Relaxed surfaces of BeSi7B55As7 (P1)

Miller indices refer to the conventional cell with roughly a = 8.8 Å, b = 8.3 Å, c = 10.6 Å, alpha = 112.1°, beta = 92.1°, gamma = 73.2°. A slab's termination, or an adsorbate's site, needn't be the most stable one. Unless it was free, the lattice is the bulk crystal's, which may come from another functional.

A (001) slab (14 As, 110 B, 2 Be and 14 Si atoms), relaxed in r2SCAN+rVV10 with the first 78 atoms held:
140
Lattice="8.3115 0 0 2.5275 8.434 0 0 0 32.8995" pbc="T T F"
B 4.926 2.648 11.176
B 6.596 8.161 11.252
B 7.848 3.787 11.508
B 8.401 5.488 11.466
B 3.214 2.632 11.66
Si 2.384 0.791 11.94
B 6.107 3.714 11.904
B 7.052 6.615 11.92
B 4.317 1.296 12.191
As 3.727 5.911 12.204
B 5.699 5.487 12.303
B 8.892 4.462 12.793
B 7.764 0.18 12.945
Si 2.507 3.974 12.949
B 8.485 6.192 13.15
B 7.627 3.26 13.203
B 1.096 0.594 13.407
B 3.058 7.329 13.474
B 6.76 6.15 13.604
B 8.048 1.7 13.882
Si 5.966 4.289 13.912
B 9.65 7.25 13.931
As 4.805 1.041 14.145
B 7.872 4.84 14.168
B 6.741 0.518 14.309
B 4.082 7.992 14.744
B 3.003 3.733 14.864
As 6.056 7.54 14.901
B 1.146 1.279 15.091
B 2.776 6.82 15.159
B 4.073 2.431 15.436
B 4.639 4.119 15.36
B 7.734 1.192 15.572
B 2.33 2.355 15.799
B 3.275 5.261 15.802
Be 9.499 7.862 15.845
Si 8.32 4.617 16.087
B 3.012 8.338 16.07
B 1.928 4.129 16.195
B 5.124 3.095 16.704
As 7.112 2.663 16.813
B 6.574 7.284 16.852
B 4.711 4.825 17.032
B 3.863 1.899 17.121
B 8.243 7.69 17.248
B 7.643 5.98 17.351
B 3.002 4.785 17.493
B 4.321 0.346 17.777
Si 2.191 2.944 17.793
B 5.896 5.889 17.758
As 3.527 8.126 18.004
B 4.111 3.475 18.075
B 5.489 7.653 18.169
B 8.637 6.665 18.627
B 7.549 2.366 18.778
As 2.294 6.176 18.79
B 7.398 5.438 19.046
B 8.239 8.364 18.968
B 8.622 1.064 19.331
B 0.882 2.756 19.258
B 6.527 8.323 19.474
B 6.884 0.991 19.714
B 7.84 3.881 19.723
Si 5.723 6.452 19.767
Si 4.554 3.244 19.993
B 7.64 7.017 20.012
B 6.481 2.767 20.098
B 1.357 1.727 20.6
As 3.342 1.315 20.751
B 2.78 5.907 20.751
B 9.25 3.457 20.94
B 8.393 0.536 21.017
B 4.414 6.297 21.23
B 3.86 4.596 21.272
B 7.538 3.441 21.424
Si 6.708 1.6 21.704
B 2.119 4.523 21.668
B 3.064 7.424 21.684
As 2.63 1.586 6.966
B 2.243 6.505 7.28
B 0.999 2.319 7.578
B 8.676 4.031 7.631
Si 6.066 2.263 7.747
B 7.025 3.999 7.744
B 3.26 5.343 7.702
B 3.74 6.894 7.683
B 7.843 1.162 7.801
B 1.57 5.109 8.019
As 7.392 7.395 8.046
B 2.47 8.017 8.118
B 7.961 2.709 8.401
B 9.356 6.906 8.417
B 4.374 5.863 8.907
B 3.197 1.555 9.013
As 6.339 5.416 8.991
B 3.117 4.611 9.291
B 3.927 7.582 9.3
B 4.88 1.968 9.417
B 4.31 0.25 9.536
B 10.492 7.506 9.771
B 2.582 0.193 9.986
B 3.522 3.06 9.952
Si 9.694 5.658 9.996
B 2.165 1.96 10.348
Si 8.549 2.37 10.293
B 3.316 6.201 10.26
B 5.329 0.934 10.803
As 7.295 0.489 11.019
B 6.765 5.103 10.977
As 8.087 6.72 21.926
B 8.645 2.103 21.983
B 10.05 6.274 22.112
B 4.892 5.267 22.541
Si 6.801 4.833 22.617
B 3.759 1.017 22.693
B 4.47 7.004 22.863
B 3.648 4.077 23.024
B 5.406 1.381 23.14
B 7.393 8.144 23.144
B 2.769 6.981 23.405
B 5.645 8.074 23.557
B 4.026 2.485 23.673
Si 1.984 5.098 23.808
As 0.723 1.821 23.99
B 3.975 5.693 23.966
B 2.661 1.293 24.06
B 5.987 0.298 24.427
B 7.248 4.333 24.45
B 5.424 1.984 24.826
B 7.128 7.528 24.769
As 10.474 8.277 24.863
B 7.382 5.884 25.003
B 8.802 4.764 25.082
B 3.76 1.747 25.266
B 8.242 3.207 25.276
B 6.562 3.099 25.448
Be 3.043 0.046 25.565
B 4.812 0.558 25.613
Si 5.125 6.311 25.643
B 6.165 4.662 25.749

A (110) slab (14 As, 110 B, 2 Be and 14 Si atoms), relaxed in r2SCAN+rVV10 with the first 49 atoms held:
140
Lattice="10.2268 0 0 2.9226 10.1663 0 0 0 27.0623" pbc="T T F"
B 6.223 2.772 11.224
B 10.929 4.416 11.2
B 10.623 6.171 11.201
B 7.398 6.382 11.239
B 7.163 9.201 11.22
B 6.274 7.706 11.439
As 10.417 9.897 11.452
Si 3.803 0.81 11.988
B 7.908 2.981 11.974
Si 6.785 4.652 11.953
B 3.468 4.528 12.221
B 3.276 6.301 12.216
B 7.931 7.87 12.156
B 6.989 1.526 12.267
B 0.624 0.356 12.517
B 5.31 1.964 12.544
B 5.002 3.735 12.527
B 11.777 6.768 12.512
B 1.774 3.948 12.552
B 10.884 5.29 12.743
Si 4.781 7.49 12.744
B 2.314 0.55 13.273
Si 1.189 2.211 13.282
As 11.29 8.573 13.304
B 2.321 5.44 13.446
B 7.873 3.891 13.523
B 4.303 9.253 13.539
B 8.068 2.115 13.555
B 6.167 4.358 13.845
B 12.85 9.761 13.839
B 9.608 1.346 13.852
B 6.38 1.458 13.919
B 8.145 8.185 13.871
B 5.313 2.854 14.059
As 9.421 5.044 14.133
As 5.689 6.189 14.554
B 9.764 8.368 14.598
Be 8.734 9.962 14.617
B 2.248 1.446 14.842
B 6.939 3.006 14.761
B 8.906 6.876 14.846
B 5.409 9.851 14.846
B 7.237 7.339 15.149
B 6.977 9.103 15.118
B 10.767 1.957 15.171
B 2.532 5.7 15.163
B 3.696 9.293 15.183
B 9.881 0.468 15.385
As 3.796 2.636 15.398
B 11.507 4.499 6.691
B 2.796 4 6.791
B 4.189 3.196 7.119
B 2.41 5.683 7.176
B 10.958 6.135 7.191
B 5.641 2.533 7.31
As 4.015 6.905 7.328
B 12.806 10.144 7.502
As 10.285 8.034 7.604
B 10.149 4.771 7.679
B 1.177 0.083 8.016
Be 10.434 1.616 7.981
B 3.337 8.723 8.194
B 7.074 1.652 8.29
B 6.893 3.329 8.29
B 8.652 0.847 8.438
B 11.551 5.037 8.432
B 11.827 9.146 8.478
B 5.487 1.141 8.557
B 5.335 3.852 8.639
As 8.472 4.523 8.675
B 4.412 2.426 8.868
B 7.219 7.734 8.917
Si 4.749 5.656 9.222
B 8.954 7.784 9.222
Si 7.822 9.57 9.276
B 1.298 1.027 9.444
B 4.448 9.373 9.507
B 6.003 2.539 9.589
B 7.994 6.345 9.566
B 9.821 1.458 9.745
B 6.262 6.784 9.901
B 5.982 8.603 9.899
B 2.747 8.777 9.858
B 1.633 5.232 10.006
B 11.85 10.117 10.017
As 2.871 2.115 10.145
As 9.37 3.231 10.605
B 3.34 5.38 10.648
Si 2.239 7.061 10.639
B 0.366 0.131 10.738
B 8.888 8.711 10.841
B 2.388 3.934 10.917
B 9.1 6.944 10.867
Si 10.31 3.724 15.943
B 4.234 5.902 15.944
Si 3.11 7.595 15.976
B 1.325 0.603 16.073
B 9.998 7.473 16.125
B 9.76 9.256 16.063
B 3.267 4.431 16.217
B 8.101 9.69 16.377
B 7.15 3.267 16.499
B 1.568 4.906 16.511
B 11.511 6.692 16.49
B 8.306 6.862 16.478
As 8.396 0.183 16.698
B 7.208 8.222 16.698
As 4.663 1.26 17.246
B 8.817 3.445 17.22
Si 7.714 5.141 17.271
B 8.894 8.349 17.293
B 7.905 1.98 17.449
B 4.376 5.013 17.513
B 4.261 6.852 17.542
B 1.531 0.868 17.733
B 6.207 2.427 17.805
B 5.879 4.218 17.894
B 2.62 4.398 17.909
B 2.408 7.361 17.884
B 11.728 5.852 18.082
As 5.837 8.039 18.253
B 3.172 5.915 18.398
B 3.148 1.081 18.479
Si 12.27 9.245 18.601
B 9.045 2.555 18.77
B 8.835 4.343 18.795
Si 2.127 2.658 18.907
B 9.284 8.433 18.905
B 5.187 9.893 18.9
B 10.55 1.79 19.024
B 0.668 0.156 19.101
B 7.335 1.911 19.12
B 7.074 4.825 19.188
Si 10.045 5.828 19.24
B 6.312 3.301 19.299
B 7.837 3.396 19.784
Si 10.315 10.087 19.75
B 8.978 7.201 20.117
As 6.905 6.692 20.153
B 9.582 8.598 20.591

A (100) slab (14 As, 110 B, 2 Be and 14 Si atoms), relaxed in r2SCAN+rVV10 with the first 70 atoms held:
140
Lattice="8.3115 0 0 3.9876 9.7977 0 0 0 30.7538" pbc="T T F"
Si 6.178 6.258 11.265
Si 8.542 4.04 11.382
B 3.214 2.597 11.461
B 4.926 3.079 11.517
B 9.111 7.33 11.505
B 8.099 5.932 11.771
B 7.627 1.007 11.959
B 3.516 4.257 12.04
B 6.99 9.111 12.294
B 6.107 2.265 12.519
B 7.848 2.653 12.624
B 5.916 7.752 12.578
B 8.627 8.585 12.637
Si 2.507 1.202 12.691
Si 5.966 0.216 12.926
B 6.99 6.405 13.125
Si 3.996 7.819 13.074
B 0.58 1.317 13.191
B 8.698 6.861 13.202
B 11.86 9.713 13.454
B 3.074 4.803 13.647
B 7.263 8.05 13.739
B 6.767 3.065 13.974
B 9.883 6.049 14.203
B 5.699 1.721 14.253
B 8.401 2.555 14.323
B 3.319 6.448 14.327
As 6.281 4.997 14.404
Si 9.711 4 14.599
As 3.727 1.785 14.683
B 6.76 0.369 14.806
B 8.485 0.819 14.885
B 4.313 5.119 14.905
B 3.316 3.71 15.141
B 6.763 8.562 15.345
B 7.052 2.01 15.409
B 10.562 6.836 15.668
B 9.477 5.494 15.927
B 5.326 9.751 15.876
B 3.058 0.402 15.992
B 3.919 6.409 16.04
As 10.043 8.76 16.085
Be 5.176 7.792 16.327
As 7.514 5.619 16.412
B 2.203 4.138 16.487
B 8.07 8.879 16.548
B 3.915 4.639 16.57
B 6.999 7.529 16.783
B 6.596 2.547 17.004
B 2.525 5.791 17.083
B 1.98 0.823 17.316
B 4.944 9.234 17.54
B 5.087 3.808 17.566
B 3.623 0.328 17.691
B 6.825 4.184 17.67
As 1.546 2.748 17.803
Si 4.912 1.774 18.008
B 5.937 7.919 18.108
As 11.321 9.353 18.075
B 7.872 2.863 18.226
B 7.661 8.391 18.234
B 6.845 1.482 18.491
B 10.378 6.317 18.684
B 6.251 9.561 18.753
B 5.752 4.627 19.013
B 8.845 7.597 19.248
B 4.684 3.278 19.303
B 7.397 4.116 19.362
B 10.589 7.952 19.354
As 5.315 6.561 19.472
B 4.169 9.249 7.177
As 7.69 9.639 7.549
B 7.313 0.456 7.583
B 0.521 0.93 7.654
As 4.985 6.144 7.688
B 9.728 6.782 7.789
B 6.899 5.738 7.851
B 8.639 7.919 7.886
Be 10.895 8.423 7.854
B 8.14 4.78 8.045
B 5.651 9.481 8.115
B 9.72 5.225 8.189
B 4.553 8.046 8.344
B 8.308 6.465 8.721
B 3.937 3.318 8.822
B 7.787 1.501 8.903
B 6.719 0.098 9.162
B 2.591 4.464 9.16
B 4.333 4.916 9.229
B 1.135 0.971 9.268
As 7.354 3.438 9.377
Si 2.36 2.44 9.635
As 4.783 0.288 9.67
B 11.732 8.545 9.662
B 5.351 3.562 9.81
B 5.15 9.019 9.794
B 4.321 2.188 10.123
B 8.067 0.413 10.327
B 7.8 7.08 10.286
B 3.241 5.329 10.598
B 6.33 8.276 10.842
B 2.158 3.975 10.905
B 4.881 4.817 10.952
B 8.064 8.674 10.961
As 11.098 7.244 11.07
Si 8.694 5.55 19.679
Si 2.759 3.337 19.798
B 5.759 1.874 19.874
B 7.462 2.363 19.916
B 3.33 6.616 19.887
B 2.304 5.216 20.16
B 1.841 0.349 20.403
B 6.086 3.523 20.411
B 9.517 8.441 20.693
B 8.636 1.576 20.953
B 8.432 7.058 20.989
B 11.205 7.889 20.994
B 2.039 2.004 21.06
Si 5.099 0.545 21.215
Si 4.15 9.323 21.404
Si 6.517 7.139 21.523
B 3.16 0.7 21.609
B 9.471 5.622 21.563
B 2.908 6.119 21.599
B 9.902 7.203 21.797
B 5.299 4.062 21.93
B 6.107 9.035 21.903
B 9.221 2.485 22.396
B 5.673 5.633 22.396
B 4.068 5.289 22.504
B 6.787 4.173 22.6
B 8.124 1.06 22.711
B 2.621 2.031 22.764
As 8.694 4.358 22.999
B 2.488 0.34 23.16
B 5.739 2.898 23.174
B 4.983 9.586 23.172
As 6.173 0.955 23.329
Si 3.885 3.499 23.371
B 1.279 1.291 23.58

A (01-1) slab (14 As, 110 B, 2 Be and 14 Si atoms), relaxed in r2SCAN+rVV10 with the first 62 atoms held:
140
Lattice="8.8046 0 0 2.0164 10.5178 0 0 0 28.6811" pbc="T T F"
B 2.9 9.845 11.202
B 8.828 0.841 11.389
B 4.509 4.426 11.38
Si 7.824 6.253 11.391
B 4.438 1.023 11.519
B 8.907 4.558 11.457
B 9.846 6.068 11.717
Si 6.542 9.561 11.727
B 5.974 3.527 11.942
B 2.927 3.621 11.934
B 7.334 4.51 12.441
B 1.572 4.558 12.512
B 3.498 2.074 12.606
As 8.748 9.097 12.572
B 5.278 2.025 12.687
Si 3.458 8.92 12.84
B 4.435 3.555 12.892
B 8.915 7.102 12.854
B 4.511 7.224 12.924
B 8.864 3.762 13.01
As 8.961 1.738 13.206
B 5.46 8.759 13.192
B 1.572 6.203 13.416
B 7.333 6.289 13.419
B 2.926 7.2 13.899
B 5.969 7.24 13.976
As 2.377 1.285 14.107
B 7.922 4.744 14.123
B 0.928 4.68 14.239
B 8.864 6.209 14.35
B 4.498 9.788 14.331
Si 5.821 1.136 14.36
B 8.909 9.936 14.401
B 4.433 6.421 14.471
B 7.831 0.934 14.684
As 4.593 4.41 14.734
B 5.967 8.917 14.89
B 2.922 8.995 14.878
B 7.327 9.9 15.385
B 10.377 9.942 15.447
Si 6.811 3.958 15.557
B 3.494 7.455 15.567
B 5.279 7.411 15.652
B 6.896 1.993 15.813
Be 1.454 3.807 15.832
B 4.43 8.936 15.849
B 2.431 2.182 15.907
B 8.843 9.136 15.945
B 3.362 3.636 16.14
As 8.961 7.114 16.17
B 8.367 1.122 16.377
B 5.312 1.179 16.375
B 0.911 2.149 16.84
B 3.938 2.125 16.913
As 2.377 6.615 17.039
B 7.897 10.145 17.061
B 9.685 10.122 17.116
B 2.433 4.614 17.243
B 6.827 1.12 17.332
Si 5.835 6.497 17.31
B 2.401 1.316 17.414
B 6.894 4.794 17.355
Si 5.271 8.634 6.748
B 2.042 6.495 6.948
As 2.189 1.474 7.048
B 6.433 7.023 7.162
B 7.252 8.404 7.349
B 2.08 3.413 7.486
B 9.387 6.161 7.501
B 3.468 6.083 7.553
B 4.905 6.899 7.991
B 7.96 6.966 8.006
B 1.087 4.612 8.203
Si 4.138 0.938 8.287
B 2.884 4.57 8.329
B 6.459 9.516 8.32
Be 7.869 0.77 8.57
As 6.556 3.977 8.61
B 2.023 5.964 8.632
B 6.445 6.055 8.557
B 2.076 9.782 8.613
B 0.995 0.696 8.692
B 4.919 8.689 8.94
B 7.98 8.664 8.922
B 9.335 9.662 9.418
B 3.561 9.681 9.498
As 8.749 3.708 9.624
B 7.291 7.126 9.705
B 5.519 7.159 9.652
B 8.868 1.693 9.837
Si 3.449 3.577 9.917
B 6.448 8.656 9.901
B 4.497 1.868 9.985
B 2.032 8.859 10.038
B 5.465 3.369 10.241
B 1.558 0.85 10.423
B 7.322 0.899 10.398
As 2.243 6.878 10.353
B 2.921 1.822 10.943
B 5.968 1.842 11.006
Si 4.434 6.39 11.138
B 9.91 9.884 11.125
B 7.834 6.326 17.646
As 4.575 9.833 17.636
B 0.928 3.823 17.764
B 3.926 3.808 17.807
B 5.304 4.725 18.32
B 8.387 4.772 18.365
B 1.499 2.306 18.545
B 3.31 2.314 18.579
Si 6.705 9.426 18.612
B 2.404 3.813 18.772
B 6.865 7.417 18.831
B 2.455 7.492 18.827
Si 10.24 9.249 18.814
B 6.847 3.932 18.892
B 3.418 8.973 19.038
Si 7.136 1.964 19.121
B 5.293 6.475 19.311
B 8.341 6.484 19.346
B 3.954 7.409 19.787
B 9.719 7.409 19.83
B 7.62 5.007 19.948
B 5.854 4.914 20.034
As 0.449 1.684 20.183
Si 4.306 1.938 20.248
B 6.78 6.362 20.154
B 2.599 10.156 20.243
B 2.451 6.574 20.341
B 6.051 1.102 20.493
B 6.881 10.445 20.527
As 2.319 4.577 20.667
B 4.039 9.063 20.682
B 9.754 9.173 20.833
B 5.515 9.801 20.761
B 8.492 10.199 20.972
B 1.67 7.731 21.375
B 3.265 7.681 21.386
As 4.533 3.954 21.534
B 2.517 9.073 21.568

A (01-1) slab (14 As, 110 B, 2 Be and 14 Si atoms), relaxed in r2SCAN+rVV10 with the first 62 atoms held:
140
Lattice="8.8046 0 0 2.0164 10.5178 0 0 0 28.6811" pbc="T T F"
B 2.9 9.845 11.202
B 8.828 0.841 11.389
B 4.509 4.426 11.38
Si 7.824 6.253 11.391
B 4.438 1.023 11.519
B 8.907 4.558 11.457
B 9.846 6.068 11.717
Si 6.542 9.561 11.727
B 5.974 3.527 11.942
B 2.927 3.621 11.934
B 7.334 4.51 12.441
B 1.572 4.558 12.512
B 3.498 2.074 12.606
As 8.748 9.097 12.572
B 5.278 2.025 12.687
Si 3.458 8.92 12.84
B 4.435 3.555 12.892
B 8.915 7.102 12.854
B 4.511 7.224 12.924
B 8.864 3.762 13.01
As 8.961 1.738 13.206
B 5.46 8.759 13.192
B 1.572 6.203 13.416
B 7.333 6.289 13.419
B 2.926 7.2 13.899
B 5.969 7.24 13.976
As 2.377 1.285 14.107
B 7.922 4.744 14.123
B 0.928 4.68 14.239
B 8.864 6.209 14.35
B 4.498 9.788 14.331
Si 5.821 1.136 14.36
B 8.909 9.936 14.401
B 4.433 6.421 14.471
B 7.831 0.934 14.684
As 4.593 4.41 14.734
B 5.967 8.917 14.89
B 2.922 8.995 14.878
B 7.327 9.9 15.385
B 10.377 9.942 15.447
Si 6.811 3.958 15.557
B 3.494 7.455 15.567
B 5.279 7.411 15.652
B 6.896 1.993 15.813
Be 1.454 3.807 15.832
B 4.43 8.936 15.849
B 2.431 2.182 15.907
B 8.843 9.136 15.945
B 3.362 3.636 16.14
As 8.961 7.114 16.17
B 8.367 1.122 16.377
B 5.312 1.179 16.375
B 0.911 2.149 16.84
B 3.938 2.125 16.913
As 2.377 6.615 17.039
B 7.897 10.145 17.061
B 9.685 10.122 17.116
B 2.433 4.614 17.243
B 6.827 1.12 17.332
Si 5.835 6.497 17.31
B 2.401 1.316 17.414
B 6.894 4.794 17.355
Si 5.289 8.642 6.743
B 2.04 6.484 6.945
As 2.215 1.466 7.065
B 6.434 7.021 7.167
B 7.257 8.4 7.362
B 2.094 3.4 7.494
B 9.386 6.15 7.498
B 3.468 6.086 7.551
B 4.904 6.904 7.989
B 7.961 6.961 8.009
Si 4.229 0.966 8.245
B 1.09 4.609 8.2
B 2.887 4.57 8.329
B 6.472 9.524 8.321
Be 7.854 0.776 8.566
As 6.554 3.978 8.611
B 2.025 5.963 8.631
B 6.443 6.055 8.56
B 2.072 9.797 8.627
B 0.995 0.703 8.688
B 4.923 8.7 8.936
B 7.983 8.659 8.926
B 9.337 9.662 9.421
B 3.565 9.687 9.498
As 8.75 3.708 9.623
B 5.517 7.163 9.649
B 7.29 7.127 9.707
B 8.865 1.692 9.836
Si 3.451 3.569 9.914
B 6.45 8.66 9.899
B 4.5 1.862 9.983
B 2.036 8.858 10.04
B 5.466 3.368 10.243
B 1.558 0.85 10.422
B 7.321 0.898 10.401
As 2.244 6.877 10.352
B 2.922 1.819 10.941
B 5.967 1.841 11.008
Si 4.435 6.391 11.137
B 9.912 9.883 11.126
B 7.833 6.327 17.645
As 4.575 9.833 17.638
B 0.928 3.823 17.764
B 3.926 3.809 17.808
B 5.304 4.725 18.319
B 8.385 4.772 18.366
B 1.497 2.306 18.546
B 3.309 2.314 18.578
Si 6.71 9.424 18.61
B 2.404 3.813 18.773
B 6.867 7.417 18.831
B 2.456 7.491 18.828
Si 10.242 9.247 18.811
B 6.845 3.932 18.892
B 3.419 8.974 19.042
Si 7.137 1.967 19.12
B 5.294 6.476 19.313
B 8.341 6.483 19.344
B 3.954 7.409 19.791
B 9.718 7.404 19.829
B 7.62 5.009 19.949
B 5.852 4.914 20.033
As 0.447 1.682 20.185
Si 4.312 1.942 20.242
B 6.781 6.365 20.159
B 2.595 10.154 20.245
B 2.451 6.571 20.342
B 6.048 1.093 20.487
B 6.871 10.441 20.524
As 2.318 4.575 20.67
B 4.033 9.062 20.69
B 9.749 9.165 20.829
B 5.505 9.801 20.775
B 8.483 10.184 20.962
B 1.666 7.725 21.375
B 3.26 7.679 21.39
As 4.54 3.955 21.532
B 2.51 9.07 21.57

A (010) slab (14 As, 110 B, 2 Be and 14 Si atoms), relaxed in r2SCAN+rVV10 with the first 56 atoms held:
140
Lattice="8.8046 0 0 -0.3697 10.5716 0 0 0 28.3669" pbc="T T F"
B 7.347 3.423 11.441
B 5.536 3.551 11.403
B 8.45 9.37 11.359
B 6.96 10.367 11.531
As 2.207 2.884 11.607
B 1.183 10.299 11.566
Si 4.425 1.985 11.879
B 7.991 5.088 11.918
Be 7.872 1.686 11.97
B 4.947 5.147 11.98
B 0.976 1.348 12.071
B 6.529 6.124 12.145
B 2.125 6.161 12.28
B 6.478 4.44 12.59
B 2.047 4.506 12.825
B 0.514 9.24 12.881
B 7.529 9.322 12.857
B 3.583 5.438 13.043
B 0.54 5.463 12.96
Si 4.156 8.67 13.058
As 6.362 7.747 13.337
B 1.554 0.281 13.389
B 7.329 0.354 13.388
Si 1.072 7.433 13.406
B 0.047 1.276 13.543
B 3.074 7.072 13.545
B 4.508 1.327 13.749
B -0.347 10.192 14.073
B 1.108 4.479 14.331
B 4.069 10.23 14.294
B 2.924 0.618 14.422
B 2.893 4.389 14.361
B 5.98 0.593 14.489
As 6.575 3.814 14.523
As -0.009 2.85 14.796
Si 3.449 2.575 14.907
B 3.581 5.998 14.87
B 0.536 6.062 14.915
B 5.446 2.202 15.022
B 2.112 7.011 15.079
B 6.523 7.068 15.232
B 2.044 5.341 15.568
B 6.457 5.417 15.777
B 4.908 10.13 15.829
B 3.128 10.222 15.806
B 4.941 6.355 15.911
B 7.991 6.341 15.984
As -0.213 9.562 16
B 5.974 1.154 16.346
As 2.007 8.608 16.327
B 2.927 1.226 16.406
Si 5.452 8.325 16.403
B 7.462 7.954 16.494
B 4.509 2.189 16.574
B 0.102 2.23 16.721
B 4.435 0.509 17.045
B 1.94 3.008 6.929
As 4.324 6.93 6.918
B 0.646 7.595 7.014
B 0.57 3.808 7.299
B 3.308 3.802 7.275
As 6.505 5.742 7.341
B 7.984 7.028 7.313
Si 1.168 5.631 7.371
B 1.183 9.093 7.52
B 3.227 5.392 7.713
B -0.211 10.013 7.669
B 7.139 9.39 7.962
B 4.19 10.061 8.115
B -0.286 8.364 8.265
As 6.593 2.103 8.429
B 4.156 8.414 8.384
B 1.103 2.716 8.497
B 2.832 2.655 8.484
B 2.601 9.422 8.455
B 5.656 9.426 8.728
As 8.739 1.065 8.926
Si 3.44 0.857 9.002
B 3.557 4.205 9.037
B 0.549 4.298 9.065
B 5.488 0.516 9.154
B 2.121 5.279 9.212
B 6.534 5.234 9.34
B 2.03 3.587 9.745
B 6.492 3.575 9.901
B 3.136 8.422 9.891
B 4.96 4.534 10.035
B 4.92 8.348 9.975
B 7.99 4.541 10.131
As -0.178 7.726 10.188
Si 2.029 6.836 10.399
Si 5.453 6.518 10.464
B 2.557 10.026 10.499
B 5.606 9.971 10.518
B 7.459 6.163 10.619
B 4.503 0.426 10.678
B 0.041 0.472 10.871
B 4.049 9.309 11.14
B 0.058 0.56 17.259
B 7.293 5.31 17.293
B 5.52 5.374 17.292
B 7.337 1.492 17.361
B 1.569 1.504 17.459
As 2.225 4.705 17.486
Si 7.86 3.526 17.828
Si 4.436 3.794 17.758
B 7.996 6.896 17.772
B 4.948 6.951 17.919
B 1.043 3.146 17.957
B 6.534 7.931 18.044
B 2.066 7.982 18.231
B 6.479 6.245 18.511
B 1.993 6.279 18.701
B 0.92 0.414 18.785
B 7.912 0.433 18.76
B 0.528 7.281 18.78
B 3.53 7.2 18.956
As 4.255 10.387 19.077
B 7.313 2.092 19.179
B 1.568 2.08 19.28
Be 1.033 9.252 19.262
Si 6.511 9.392 19.433
B 0.05 3.148 19.534
B 2.932 8.887 19.474
B 0.024 1.489 19.689
B 5.82 2.409 19.773
B 4.474 3.314 19.776
B 4.36 1.602 20.049
B 0.924 6.146 20.128
B 2.949 2.458 20.217
B 2.727 6.069 20.28
Si 6.643 5.881 20.489
B 0.284 7.854 20.502
B 3.143 7.701 20.674
B 7.363 7.885 20.657
B 5.125 4.612 20.781
B 1.849 8.673 20.79
As -0.144 4.618 20.96
Si 3.245 4.278 21.144
B 1.745 7.154 21.228

A (010) slab (14 As, 110 B, 2 Be and 14 Si atoms), relaxed in r2SCAN+rVV10 with the first 56 atoms held:
140
Lattice="8.8046 0 0 -0.3697 10.5716 0 0 0 28.3669" pbc="T T F"
B 7.347 3.423 11.441
B 5.536 3.551 11.403
B 8.45 9.37 11.359
B 6.96 10.367 11.531
As 2.207 2.884 11.607
B 1.183 10.299 11.566
Si 4.425 1.985 11.879
B 7.991 5.088 11.918
Be 7.872 1.686 11.97
B 4.947 5.147 11.98
B 0.976 1.348 12.071
B 6.529 6.124 12.145
B 2.125 6.161 12.28
B 6.478 4.44 12.59
B 2.047 4.506 12.825
B 0.514 9.24 12.881
B 7.529 9.322 12.857
B 3.583 5.438 13.043
B 0.54 5.463 12.96
Si 4.156 8.67 13.058
As 6.362 7.747 13.337
B 1.554 0.281 13.389
B 7.329 0.354 13.388
Si 1.072 7.433 13.406
B 0.047 1.276 13.543
B 3.074 7.072 13.545
B 4.508 1.327 13.749
B -0.347 10.192 14.073
B 1.108 4.479 14.331
B 4.069 10.23 14.294
B 2.924 0.618 14.422
B 2.893 4.389 14.361
B 5.98 0.593 14.489
As 6.575 3.814 14.523
As -0.009 2.85 14.796
Si 3.449 2.575 14.907
B 3.581 5.998 14.87
B 0.536 6.062 14.915
B 5.446 2.202 15.022
B 2.112 7.011 15.079
B 6.523 7.068 15.232
B 2.044 5.341 15.568
B 6.457 5.417 15.777
B 4.908 10.13 15.829
B 3.128 10.222 15.806
B 4.941 6.355 15.911
B 7.991 6.341 15.984
As -0.213 9.562 16
B 5.974 1.154 16.346
As 2.007 8.608 16.327
B 2.927 1.226 16.406
Si 5.452 8.325 16.403
B 7.462 7.954 16.494
B 4.509 2.189 16.574
B 0.102 2.23 16.721
B 4.435 0.509 17.045
As 4.348 6.96 6.934
B 1.92 2.945 6.962
B 3.252 3.81 7.245
B 0.599 3.835 7.282
Si 1.26 5.643 7.291
B 0.675 7.57 7.336
As 6.528 5.768 7.357
B 1.152 9.152 7.633
B -0.255 10.101 7.634
B 3.249 5.407 7.679
B 7.878 7.107 7.784
B 7.101 9.427 7.899
B 4.158 10.081 8.133
B 8.483 8.514 8.308
As 6.57 2.121 8.422
B 4.136 8.434 8.394
B 1.092 2.728 8.506
B 2.818 2.655 8.481
B 2.579 9.456 8.537
B 5.632 9.445 8.704
As 8.718 1.112 8.93
Si 3.441 0.883 9.039
B 3.559 4.216 9.012
B 0.548 4.323 9.044
B 5.482 0.528 9.158
B 2.139 5.297 9.18
B 6.522 5.229 9.352
B 2.021 3.607 9.736
B 6.486 3.572 9.902
B 3.144 8.423 9.915
B 4.954 4.527 10.029
B 4.928 8.357 9.972
B 7.989 4.542 10.124
As -0.148 7.68 10.218
Si 2.063 6.82 10.403
Si 5.444 6.517 10.467
B 2.562 10.024 10.508
B 5.61 9.975 10.515
B 7.444 6.148 10.626
B 4.511 0.424 10.691
B 0.041 0.474 10.864
B 4.062 9.31 11.148
B 0.058 0.561 17.258
B 7.293 5.309 17.292
B 5.519 5.373 17.289
B 7.337 1.492 17.364
B 1.569 1.504 17.457
As 2.224 4.705 17.484
Si 7.858 3.523 17.834
Si 4.433 3.796 17.758
B 7.997 6.896 17.772
B 4.948 6.95 17.917
B 1.043 3.146 17.957
B 6.535 7.931 18.044
B 2.066 7.98 18.23
B 6.478 6.245 18.509
B 1.992 6.279 18.699
B 0.924 0.413 18.782
B 7.915 0.431 18.762
B 0.528 7.281 18.779
B 3.53 7.199 18.954
As 4.256 10.389 19.077
B 7.317 2.087 19.187
B 1.574 2.078 19.278
Be 1.035 9.251 19.26
Si 6.51 9.391 19.434
B 0.055 3.146 19.536
B 2.934 8.886 19.47
B 0.03 1.486 19.687
B 5.828 2.392 19.803
B 4.487 3.314 19.763
B 4.372 1.598 20.071
B 0.924 6.145 20.128
B 2.958 2.457 20.215
B 2.729 6.068 20.277
Si 6.647 5.882 20.487
B 0.286 7.854 20.502
B 3.145 7.699 20.67
B 7.364 7.885 20.658
B 5.131 4.611 20.77
B 1.851 8.672 20.787
As -0.143 4.618 20.96
Si 3.254 4.278 21.134
B 1.748 7.153 21.228
